Relaxed structures from a DFT study of Ge on C's site next to O on C's site in C (Fd-3m)

They can include metastable forms and reference structures, such as a clean host or a free molecule. Learned potentials proposed many of the starting structures, and made any amorphous part.

A periodic cell (C254GeO, charge +1, net moment 1 μB), relaxed in DD-r2SCAN (17.3% exact exchange):
256
Lattice="-7.0913 7.0913 7.0913 7.0913 -7.0913 7.0913 7.0913 7.0913 -7.0913" pbc="T T T"
C 7.815 6.084 -4.324
C 10.635 3.545 -3.546
C 5.303 5.31 -3.54
C 8.843 5.288 -3.519
C 7.045 7.078 -3.504
C 9.749 2.658 -2.657
C 4.423 4.43 -2.656
C 4.432 7.976 -2.662
C 7.971 4.409 -2.637
C 6.171 6.205 -2.63
C 3.539 1.783 -1.77
C 7.091 1.771 -1.769
C 10.637 1.772 -1.772
C 5.317 3.547 -1.771
C 8.861 3.535 -1.762
C 3.543 5.326 -1.772
C 7.084 5.316 -1.762
C 5.303 7.092 -1.759
C 3.547 8.861 -1.779
C 2.647 0.884 -0.878
C 6.208 0.887 -0.887
C 9.75 0.888 -0.885
C 4.434 2.666 -0.883
C 7.978 2.655 -0.88
C 2.662 4.449 -0.888
C 6.202 4.433 -0.88
C 9.749 4.431 -0.885
C 4.425 6.211 -0.879
C 7.975 6.204 -0.882
C 2.66 7.977 -0.889
C 6.202 7.978 -0.882
C 4.436 9.744 -0.89
C 2.66 11.482 -0.923
C 1.783 12.347 -0.058
C 7.093 0.002 0.002
C 5.323 1.777 -0.001
C 8.864 1.771 0.003
C 12.415 1.764 0.006
C 1.82 1.906 -0.03
C 7.093 3.546 0.002
C 3.566 3.578 -0.001
C 1.774 5.332 0
C 5.322 5.328 0.003
C 0.001 7.095 0.003
C 3.543 7.095 0.003
C 1.773 8.86 -0.002
C 3.55 10.621 -0.009
C 6.208 -0.887 0.885
C 9.748 -0.885 0.889
C 4.443 0.89 0.887
C 7.978 0.886 0.887
C 11.522 0.885 0.885
O 0.895 1.251 0.897
C 2.694 2.719 0.895
C 6.21 2.663 0.887
C 9.751 2.659 0.886
C 7.979 4.433 0.887
C 0.887 4.454 0.889
C 4.444 4.452 0.889
C 2.659 6.214 0.889
C 6.208 6.21 0.888
C 0.886 7.977 0.888
C 4.432 7.979 0.888
C 2.66 9.743 0.884
C 0.881 11.5 0.883
C 7.091 -1.773 1.774
Ge 1.76 -0.009 1.762
C 5.324 0.002 1.772
C 8.864 0 1.772
C 12.409 -0.005 1.76
C 3.592 1.825 1.789
C 7.094 1.772 1.77
C 10.637 1.772 1.771
C -0.031 1.906 1.822
C 8.865 3.545 1.771
C 1.781 3.584 1.782
C 5.336 3.565 1.774
C -0.002 5.332 1.775
C 3.55 5.332 1.775
C 7.096 5.323 1.773
C 1.772 7.096 1.774
C 5.32 7.095 1.774
C -0.004 8.86 1.774
C 3.546 8.863 1.774
C 1.769 10.625 1.771
C -0.06 12.347 1.784
C -0.88 0.884 2.649
C 6.205 -2.661 2.66
C 9.746 -2.659 2.66
C 4.435 -0.881 2.655
C 7.977 -0.885 2.658
C 11.52 -0.889 2.659
C 6.209 0.889 2.659
C 9.75 0.884 2.655
C 0.893 2.719 2.696
C 4.464 2.694 2.662
C 7.979 2.654 2.653
C -0.89 4.449 2.663
C 6.214 4.439 2.656
C 2.666 4.454 2.668
C 0.887 6.214 2.661
C 4.433 6.211 2.659
C -0.89 7.977 2.661
C 2.657 7.979 2.659
C 0.882 9.743 2.662
C -0.924 11.482 2.662
C 2.652 11.516 2.653
C 2.773 1.028 2.775
C 7.091 -3.545 3.548
C 10.631 -3.547 3.546
C 5.317 -1.772 3.545
C 8.862 -1.768 3.543
C 7.092 0.001 3.544
C 10.637 0 3.542
C -1.771 1.783 3.541
C 5.33 1.779 3.55
C 8.865 1.766 3.538
C 7.094 3.538 3.535
C 10.636 3.544 3.541
C -1.774 5.326 3.545
C 5.318 5.321 3.541
C 8.862 5.315 3.541
C 0.002 7.095 3.545
C 3.541 7.095 3.543
C 7.089 7.09 3.544
C -1.781 8.861 3.549
C 1.772 8.863 3.548
C 5.318 8.863 3.547
C 3.578 0.022 3.579
C 1.787 1.825 3.594
C -0.002 3.578 3.568
C 3.552 3.564 3.554
C 1.773 5.332 3.551
C -0.01 10.621 3.552
C 6.205 -4.434 4.437
C 9.745 -4.427 4.43
C 4.429 -2.657 4.431
C 7.976 -2.649 4.426
C 2.653 -0.881 4.437
C 6.205 -0.883 4.432
C 9.75 -0.883 4.43
C 0.885 0.89 4.445
C 7.978 0.885 4.429
C 9.751 2.647 4.419
C -0.885 2.666 4.435
C 6.21 2.657 4.431
C -2.657 4.43 4.425
C 4.434 4.439 4.435
C 7.978 4.411 4.412
C 0.888 4.452 4.446
C -0.88 6.211 4.427
C 2.657 6.211 4.434
C 6.201 6.198 4.421
C -2.664 7.976 4.434
C 0.886 7.979 4.434
C 4.423 7.977 4.425
C -0.892 9.744 4.437
C 4.455 0.891 4.457
C 2.661 2.694 4.466
C 5.318 -3.545 5.32
C 8.865 -3.523 5.306
C 3.543 -1.772 5.319
C 7.09 -1.766 5.316
C 1.77 0.002 5.325
C 5.329 0.003 5.33
C 8.864 0.002 5.316
C -0.002 1.777 5.324
C 3.548 1.779 5.332
C 7.093 1.769 5.318
C -1.773 3.547 5.318
C 5.315 3.538 5.317
C 8.866 3.521 5.296
C 1.772 3.565 5.338
C -3.542 5.31 5.305
C 0.002 5.328 5.323
C 3.539 5.321 5.32
C 7.086 5.282 5.285
C -1.76 7.092 5.305
C 1.772 7.095 5.321
C 5.298 7.086 5.3
C 4.436 -4.434 6.206
C 7.979 -4.393 6.187
C 6.201 -2.648 6.202
C 4.43 -0.883 6.207
C 7.977 -0.88 6.204
C 2.658 0.889 6.21
C 6.209 0.885 6.211
C 7.978 2.649 6.199
C 0.886 2.663 6.211
C 4.429 2.657 6.211
C -0.882 4.433 6.204
C 2.654 4.439 6.216
C 6.196 4.413 6.198
C -2.631 6.205 6.173
C 0.886 6.21 6.209
C 4.42 6.198 6.202
C 7.968 6.156 6.172
C 6.195 7.951 6.197
C 6.937 6.888 6.939
C -3.506 7.078 7.047
C 3.546 -3.545 7.092
C 7.089 -3.52 7.091
C 1.773 -1.773 7.093
C 5.315 -1.766 7.092
C 0 0.002 7.094
C 3.543 0.001 7.094
C -1.771 1.771 7.093
C 1.769 1.772 7.095
C 5.316 1.769 7.094
C 0 3.546 7.094
C 3.533 3.538 7.096
C 7.085 3.531 7.087
C -1.764 5.316 7.086
C 1.771 5.323 7.097
C 5.284 5.282 7.087
C 3.542 7.09 7.091
C -4.325 6.084 7.817
C 6.186 -4.393 7.981
C 4.425 -2.649 7.977
C 2.656 -0.885 7.979
C 6.202 -0.88 7.979
C 0.885 0.886 7.98
C 4.427 0.885 7.98
C 6.198 2.649 7.98
C -0.882 2.655 7.979
C 2.651 2.654 7.981
C -2.639 4.409 7.973
C 0.885 4.433 7.981
C 4.411 4.411 7.979
C 6.17 6.156 7.969
C -3.521 5.288 8.844
C 5.304 -3.523 8.867
C 3.541 -1.768 8.864
C 1.77 0 8.865
C 5.314 0.002 8.866
C 0.001 1.771 8.866
C 3.536 1.766 8.867
C -1.763 3.535 8.863
C 1.769 3.545 8.866
C 5.294 3.521 8.867
C 3.54 5.315 8.864
C 4.429 -4.427 9.747
C 2.659 -2.659 9.747
C 0.887 -0.885 9.749
C 4.428 -0.883 9.751
C -0.887 0.888 9.751
C 2.654 0.884 9.752
C 4.418 2.647 9.753
C -2.658 2.658 9.751
C 0.884 2.659 9.753
C 3.54 0 10.638
C 1.769 1.772 10.638
C 2.657 -0.889 11.522
C 0.884 0.885 11.524
C 1.759 -0.005 12.41
C 0.004 1.764 12.417

A periodic cell (C254GeO), relaxed in DD-r2SCAN (17.3% exact exchange):
256
Lattice="-7.0913 7.0913 7.0913 7.0913 -7.0913 7.0913 7.0913 7.0913 -7.0913" pbc="T T T"
C 7.821 6.07 -4.326
C 5.303 5.306 -3.541
C 8.839 5.288 -3.53
C 7.051 7.075 -3.515
C 9.754 2.656 -2.654
C 4.423 4.431 -2.656
C 4.437 7.977 -2.668
C 7.972 4.406 -2.64
C 6.173 6.206 -2.636
C 3.531 1.785 -1.763
C 7.09 1.77 -1.766
C 10.646 1.772 -1.765
C 5.317 3.547 -1.771
C 8.862 3.534 -1.762
C 3.545 5.333 -1.775
C 7.085 5.315 -1.766
C 5.307 7.093 -1.763
C 3.55 8.86 -1.783
C 2.632 0.889 -0.866
C 6.205 0.887 -0.885
C 9.755 0.888 -0.881
C 4.434 2.672 -0.882
C 7.978 2.654 -0.879
C 6.204 4.435 -0.882
C 9.749 4.431 -0.887
C 2.666 4.462 -0.892
C 4.429 6.215 -0.881
C 7.975 6.205 -0.886
C 2.662 7.977 -0.891
C 4.439 9.74 -0.891
C 2.666 11.466 -0.926
C 1.797 12.32 -0.069
C 7.091 0.003 0.003
C 10.642 -0.002 0.002
C 5.318 1.777 0
C 8.866 1.771 0.003
C 1.822 1.977 -0.029
C 7.092 3.546 0.002
C 3.58 3.6 -0.001
C 1.775 5.342 -0.002
C 5.328 5.335 0.003
C 3.546 7.098 0.003
C 1.773 8.858 -0.004
C 3.554 10.613 -0.01
C 6.203 -0.886 0.885
C 9.751 -0.886 0.888
C 4.432 0.89 0.883
C 7.978 0.887 0.886
C 11.533 0.882 0.888
O 0.943 1.493 0.945
C 6.206 2.664 0.886
C 9.753 2.659 0.885
C 2.716 2.759 0.884
C 7.978 4.433 0.886
C 0.888 4.47 0.889
C 4.453 4.464 0.888
C 2.662 6.22 0.889
C 6.212 6.214 0.888
C 0.885 7.978 0.887
C 4.436 7.98 0.889
C 2.662 9.738 0.885
C 0.882 11.484 0.883
Ge 1.568 -0.015 1.569
C 7.089 -1.772 1.773
C 5.314 0.002 1.768
C 8.864 0.001 1.769
C 12.419 -0.016 1.754
C 3.567 1.817 1.775
C 7.091 1.771 1.768
C 10.641 1.772 1.769
C -0.03 1.977 1.824
C 8.865 3.545 1.769
C 1.786 3.61 1.788
C 5.331 3.564 1.773
C -0.003 5.342 1.776
C 3.555 5.341 1.778
C 7.095 5.323 1.774
C 1.775 7.099 1.777
C 5.324 7.097 1.777
C -0.005 8.858 1.775
C 3.55 8.861 1.777
C 1.77 10.618 1.771
C -0.071 12.32 1.798
C 4.42 -0.882 2.646
C -0.868 0.889 2.634
C 7.977 2.652 2.649
C 6.202 -2.66 2.66
C 9.745 -2.658 2.659
C 7.976 -0.882 2.654
C 11.525 -0.891 2.656
C 6.201 0.888 2.654
C 9.752 0.884 2.652
C 2.699 0.986 2.701
C 4.449 2.686 2.656
C 0.883 2.759 2.718
C 6.212 4.437 2.657
C -0.893 4.462 2.667
C 2.669 4.467 2.671
C 0.888 6.22 2.664
C 4.439 6.215 2.665
C -0.893 7.977 2.663
C 2.664 7.98 2.666
C 0.883 9.738 2.664
C -0.928 11.466 2.668
C 2.65 11.514 2.652
C 10.629 -3.547 3.546
C 5.31 -1.769 3.54
C 8.862 -1.762 3.537
C 3.539 0.019 3.541
C 7.087 0.002 3.539
C 10.64 0.001 3.537
C -1.765 1.785 3.533
C 5.318 1.776 3.541
C 8.865 1.764 3.533
C 7.093 3.533 3.532
C 10.635 3.544 3.54
C 3.548 3.563 3.55
C -1.777 5.333 3.547
C 5.321 5.322 3.547
C 8.86 5.312 3.543
C 0.001 7.098 3.548
C 3.544 10.635 3.545
C 7.091 -3.544 3.55
C 1.774 1.817 3.568
C -0.003 3.6 3.581
C 1.776 5.341 3.557
C 3.553 7.097 3.555
C 7.091 7.089 3.552
C -1.785 8.86 3.552
C 1.775 8.861 3.551
C -0.012 10.613 3.556
C 6.21 -4.435 4.447
C 9.743 -4.423 4.431
C 4.428 -2.657 4.429
C 7.976 -2.638 4.42
C 2.644 -0.882 4.422
C 6.198 -0.879 4.425
C 9.751 -0.879 4.426
C 0.882 0.89 4.433
C 4.431 0.889 4.433
C 7.976 0.885 4.424
C 9.751 2.643 4.416
C -0.884 2.672 4.435
C 6.203 2.653 4.426
C -2.658 4.431 4.425
C 4.433 4.436 4.435
C 7.975 4.402 4.409
C -0.883 6.215 4.43
C 2.663 6.215 4.441
C 6.21 6.194 4.434
C -2.67 7.977 4.439
C 0.888 7.98 4.438
C 4.444 7.975 4.446
C -0.892 9.74 4.44
C 2.654 2.686 4.451
C 0.887 4.464 4.454
C 7.109 -5.325 5.344
C 5.32 -3.542 5.322
C 8.866 -3.504 5.297
C 3.538 -1.769 5.312
C 7.087 -1.757 5.311
C 1.767 0.002 5.315
C 5.315 0.005 5.316
C 8.864 0.005 5.312
C -0.002 1.777 5.319
C 3.54 1.776 5.32
C 7.088 1.766 5.312
C -1.773 3.547 5.318
C 5.313 3.533 5.315
C 8.867 3.512 5.291
C 1.771 3.564 5.333
C -3.543 5.306 5.305
C 0.001 5.335 5.329
C 3.545 5.322 5.323
C 7.092 5.27 5.287
C -1.765 7.093 5.309
C 1.776 7.097 5.326
C 5.336 7.084 5.337
C 4.445 -4.435 6.211
C 7.985 -4.36 6.173
C 6.198 -2.636 6.2
C 4.423 -0.879 6.2
C 7.976 -0.874 6.2
C -0.887 0.887 6.207
C 2.652 0.888 6.203
C 6.201 0.885 6.202
C 7.976 2.643 6.196
C 0.884 2.664 6.208
C 4.424 2.653 6.205
C -0.884 4.435 6.206
C 2.655 4.437 6.214
C 6.195 4.404 6.197
C 7.964 6.118 6.173
C -2.638 6.206 6.175
C 0.886 6.214 6.213
C 4.432 6.194 6.212
C 6.257 -6.246 6.258
C 5.343 -5.325 7.111
C 3.549 -3.544 7.092
C 7.085 -3.497 7.087
C 1.771 -1.772 7.091
C 5.309 -1.757 7.088
C 0.002 0.003 7.092
C 3.537 0.002 7.089
C 7.088 0.006 7.09
C -1.768 1.77 7.092
C 1.766 1.771 7.092
C 5.311 1.766 7.09
C 0 3.546 7.093
C 3.53 3.533 7.094
C 7.084 3.522 7.086
C -1.768 5.315 7.087
C 1.772 5.323 7.097
C 5.285 5.27 7.093
C 7.08 6.879 7.082
C -3.517 7.075 7.053
C -4.328 6.07 7.822
C 6.172 -4.359 7.987
C 4.418 -2.638 7.978
C 2.652 -0.882 7.977
C 6.199 -0.874 7.977
C 0.884 0.887 7.979
C 4.423 0.885 7.978
C 6.195 2.643 7.978
C -0.881 2.654 7.98
C 2.647 2.652 7.979
C -2.642 4.406 7.974
C 0.884 4.433 7.98
C 4.408 4.402 7.977
C 6.171 6.118 7.965
C -3.531 5.288 8.84
C 5.295 -3.504 8.867
C 3.536 -1.762 8.863
C 1.767 0 8.866
C 5.311 0.005 8.866
C 0.002 1.771 8.868
C 3.532 1.764 8.867
C -1.764 3.534 8.864
C 1.768 3.545 8.866
C 5.29 3.512 8.868
C 3.541 5.312 8.862
C 4.429 -4.423 9.745
C 2.657 -2.658 9.747
C 0.886 -0.886 9.752
C 4.424 -0.879 9.753
C -0.883 0.888 9.757
C 2.65 0.884 9.754
C 4.414 2.643 9.753
C -2.655 2.656 9.755
C 0.883 2.659 9.755
C 3.536 0.001 10.642
C -1.767 1.772 10.648
C 1.768 1.772 10.643
C 2.654 -0.891 11.526
C 0.886 0.882 11.534
C 1.752 -0.016 12.421

A periodic cell (C254GeO, charge -1, net moment 1 μB), relaxed in DD-r2SCAN (17.3% exact exchange):
256
Lattice="-7.0913 7.0913 7.0913 7.0913 -7.0913 7.0913 7.0913 7.0913 -7.0913" pbc="T T T"
C 7.088 5.321 -5.32
C 6.203 4.433 -4.434
C 4.436 6.209 -4.435
C 7.964 6.217 -4.43
C 3.552 3.546 -3.547
C 5.319 5.32 -3.548
C 8.836 5.342 -3.544
C 3.555 7.1 -3.547
C 3.545 10.636 -3.543
C 2.668 2.659 -2.657
C 4.434 4.429 -2.664
C 7.962 4.436 -2.654
C 2.674 6.214 -2.665
C 6.202 6.208 -2.66
C 4.435 7.981 -2.661
C 2.658 9.752 -2.658
C 9.709 2.679 -2.616
C 3.548 1.768 -1.77
C 7.081 1.77 -1.768
C 5.317 3.54 -1.776
C 1.792 3.552 -1.767
C 3.551 5.313 -1.782
C 7.084 5.318 -1.774
C 5.318 7.092 -1.775
C 3.544 8.862 -1.774
C 1.77 10.635 -1.771
C 10.6 1.771 -1.749
C 8.826 3.545 -1.74
C 2.66 0.882 -0.883
C 6.201 0.883 -0.883
C 9.728 0.892 -0.868
C 0.904 2.662 -0.872
C 4.432 2.654 -0.885
C 7.955 2.66 -0.867
C 2.667 4.427 -0.886
C 6.199 4.424 -0.892
C 0.886 6.209 -0.887
C 4.429 6.19 -0.903
C 2.645 7.968 -0.907
C 4.434 9.744 -0.88
C 2.665 11.513 -0.87
C 7.089 0 0.003
C 10.634 0.004 0.001
C 1.78 1.773 0.007
C 5.316 1.769 0.003
C 8.849 1.774 0.013
C 3.548 3.541 0.002
C 7.079 3.542 0.008
C 0.002 3.55 0.01
C 1.768 5.307 -0.005
C 5.317 5.302 -0.017
C 3.533 7.062 -0.032
C 1.717 8.849 -0.048
C 3.55 10.602 0.025
C 1.775 12.403 0.006
C 4.407 7.934 0.843
C 2.579 9.696 0.817
C 6.215 -0.885 0.892
C 9.757 -0.88 0.886
C 0.887 0.885 0.884
C 4.432 0.881 0.889
C 7.974 0.891 0.894
C 11.523 0.891 0.885
C -0.887 2.659 0.888
C 2.662 2.655 0.89
C 6.198 2.658 0.892
C 9.747 2.661 0.89
C 0.882 4.425 0.891
C 4.431 4.425 0.883
C 7.975 4.43 0.889
C 2.641 6.181 0.875
C 6.203 6.179 0.856
C 0.852 7.959 0.872
C 0.885 11.519 0.89
C 3.342 8.692 1.638
C 5.324 7.055 1.724
C 3.561 -1.798 1.799
C 10.644 -1.768 1.771
C 7.14 -1.732 1.779
C 1.773 -0.005 1.774
C 5.321 -0.002 1.775
C 8.878 0.016 1.775
C 12.41 0.004 1.77
C -0.001 1.772 1.772
C 3.546 1.77 1.774
C 7.088 1.774 1.777
C 10.639 1.778 1.774
C 1.771 3.541 1.774
C 5.315 3.543 1.774
C 8.863 3.546 1.775
C -0.022 5.301 1.777
C 3.539 5.31 1.767
C 7.092 5.312 1.767
C 1.704 7.027 1.761
C -1.778 7.094 1.78
C -0.013 8.859 1.77
C 1.766 10.617 1.776
O 3.839 9.541 2.477
C 2.556 7.877 2.62
C 9.764 -2.653 2.657
C 2.64 -2.64 2.694
C 6.288 -2.61 2.655
C 4.44 -0.89 2.667
C 8.008 -0.859 2.657
C -0.89 0.89 2.659
C 2.659 0.884 2.658
C 6.204 0.888 2.659
C 9.759 0.897 2.658
C -2.661 2.66 2.661
C 0.884 2.656 2.659
C 4.43 2.658 2.657
C 7.976 2.661 2.66
C -0.899 4.421 2.662
C 2.654 4.425 2.658
C 6.203 4.432 2.657
C -2.662 6.203 2.665
C 0.847 6.17 2.657
C 4.426 6.197 2.651
C -0.895 7.975 2.663
C 0.874 9.743 2.658
C -2.658 9.751 2.66
C 5.337 -1.761 3.548
C 8.894 -1.748 3.546
C -0.007 0.007 3.544
C 3.547 0.001 3.546
C 7.098 0.009 3.544
C -1.774 1.775 3.546
C 1.773 1.772 3.543
C 5.316 1.774 3.541
C 8.866 1.777 3.545
C -0.006 3.538 3.547
C 3.546 3.544 3.541
C 7.09 3.548 3.544
C 1.752 5.3 3.545
C 5.314 5.32 3.539
C -0.014 7.082 3.548
C 3.499 7.061 3.538
C -1.776 8.861 3.549
C 1.752 8.853 3.537
C -0.007 10.635 3.546
C 7.169 -3.474 3.573
C -1.779 5.313 3.551
C -3.545 7.088 3.551
C 3.382 -3.356 3.762
C 8.029 -2.62 4.439
C 2.655 -0.872 4.438
C 6.212 -0.876 4.435
C 0.885 0.889 4.43
C 4.433 0.889 4.428
C 7.975 0.891 4.426
C -0.889 2.657 4.434
C 2.664 2.659 4.425
C 6.197 2.661 4.423
C -2.662 4.428 4.439
C 0.879 4.422 4.431
C 4.43 4.433 4.427
C 7.977 4.435 4.432
C -4.433 6.202 4.437
C -0.893 6.199 4.437
C 2.634 6.183 4.426
C 6.196 6.217 4.418
C -2.66 7.973 4.437
C 0.874 7.974 4.434
C -0.891 9.747 4.432
C 6.316 -4.269 4.531
C 4.435 -2.615 4.473
C 4.328 7.936 4.473
C 7.106 -5.29 5.327
C 7.102 -1.756 5.325
C 1.774 0.007 5.317
C 5.317 0.008 5.319
C 8.863 0 5.307
C 0.003 1.774 5.316
C 3.552 1.775 5.311
C 7.076 1.776 5.304
C -1.773 3.542 5.324
C 1.781 3.543 5.308
C 5.317 3.549 5.313
C -3.546 5.311 5.33
C -0.004 5.314 5.32
C 3.541 5.316 5.314
C 7.087 5.326 5.313
C -1.776 7.084 5.326
C 1.762 7.089 5.32
C 5.294 7.098 5.309
C 5.339 -3.487 5.367
C 3.547 -1.734 5.352
C 6.196 -6.191 6.192
C 4.432 -4.424 6.211
C 2.652 -2.651 6.219
C 6.207 -2.624 6.239
C 0.887 -0.887 6.2
C 4.431 -0.863 6.225
C -0.884 0.888 6.206
C 2.671 0.892 6.197
C 6.196 0.889 6.199
C 0.908 2.661 6.187
C 4.433 2.662 6.201
C 7.95 2.655 6.181
C -0.881 4.426 6.208
C 2.664 4.432 6.2
C 6.201 4.437 6.2
C -2.657 6.194 6.217
C 0.883 6.204 6.206
C 4.43 6.203 6.206
C 5.316 -5.313 7.09
C 3.542 -3.541 7.097
C 1.771 -1.77 7.097
C 5.316 -1.754 7.112
C 0.008 -0.004 7.079
C 3.55 0.012 7.099
C 7.073 -0.004 7.087
C -1.771 1.777 7.097
C 1.798 1.773 7.071
C 5.315 1.776 7.09
C 0.035 3.543 7.066
C 3.551 3.548 7.088
C 7.084 3.547 7.086
C -1.77 5.301 7.109
C 1.782 5.322 7.088
C 5.316 5.32 7.089
C -3.545 7.081 7.098
C 0.931 0.883 7.945
C 4.43 -2.657 7.985
C 2.666 -0.886 7.981
C 6.193 -0.884 7.988
C 4.431 0.893 7.983
C -0.823 2.675 7.962
C 2.67 2.662 7.973
C 6.199 2.66 7.975
C -2.619 4.382 8.038
C 0.908 4.442 7.973
C 4.435 4.434 7.976
C -4.424 6.189 7.988
C 6.203 6.208 7.972
C 0.068 1.753 8.804
C 5.313 -3.55 8.867
C 3.546 -1.775 8.869
C 1.789 -0.004 8.858
C 3.55 1.776 8.866
C 5.318 3.547 8.863
C -1.567 3.594 8.867
C 1.789 3.552 8.86
C -0.79 0.806 9.607
C 0.901 -0.897 9.748
C 2.661 -2.662 9.754
C 2.666 0.885 9.752
C 0.913 2.665 9.75
Ge -1.844 2.033 10.412
C 1.778 -1.778 10.636
C 0.011 -0.005 10.61
C 1.783 1.776 10.635
C 0.883 0.898 11.513
C 1.769 0.002 12.408
C 0.885 -0.885 13.295
C -0.004 0.005 14.174
